Relaxed structures: CF on arsenene

In the stack, the two sheets are strained by up to about 3% to share a cell.

The stack (As14C26F26), relaxed in r2SCAN+rVV10:
66
Lattice="9.358 0 0 -4.679 8.1043 0 0 0 21.807" pbc="T T F"
As 0 0 6.997
As 6.015 1.158 6.997
As 2.674 2.316 6.997
As -0.668 3.474 6.997
As 5.347 4.631 6.997
As 2.005 5.789 6.997
As -1.337 6.946 6.997
As 4.01 0.772 8.38
As 0.669 1.93 8.381
As 6.684 3.087 8.381
As 3.342 4.245 8.38
As 0 5.403 8.381
As -3.342 6.561 8.381
As 2.674 7.718 8.381
F 4.269 0.377 11.571
F 6.788 1.001 11.57
F -0.05 1.624 11.571
F 2.47 2.248 11.569
F 4.989 2.871 11.569
F -1.849 3.495 11.57
F 0.67 4.118 11.569
F 3.189 4.742 11.571
F 5.709 5.365 11.57
F -1.13 5.989 11.57
F 1.39 6.612 11.57
F 3.91 7.235 11.57
F -2.929 7.859 11.57
C 4.269 0.378 12.949
C 6.788 1.001 12.948
C -0.05 1.624 12.949
C 2.47 2.248 12.948
C 4.989 2.871 12.948
C -1.849 3.495 12.949
C 0.67 4.118 12.948
C 3.189 4.742 12.949
C 5.709 5.365 12.948
C -1.13 5.989 12.948
C 1.39 6.612 12.948
C 3.91 7.235 12.948
C -2.929 7.859 12.948
C 0.31 0.17 13.43
C 2.83 0.793 13.43
C 5.349 1.417 13.43
C 7.868 2.04 13.43
C 1.03 2.663 13.43
C 3.549 3.287 13.43
C 6.069 3.911 13.43
C -0.77 4.534 13.43
C 1.75 5.157 13.43
C 4.269 5.781 13.43
C -2.569 6.404 13.43
C -0.05 7.028 13.43
C 2.469 7.651 13.43
F 0.31 0.17 14.807
F 2.83 0.793 14.807
F 5.349 1.417 14.807
F 7.868 2.04 14.807
F 1.03 2.664 14.807
F 3.549 3.287 14.807
F 6.068 3.911 14.807
F -0.77 4.534 14.807
F 1.749 5.157 14.807
F 4.269 5.781 14.807
F -2.57 6.404 14.807
F -0.05 7.027 14.807
F 2.47 7.651 14.806
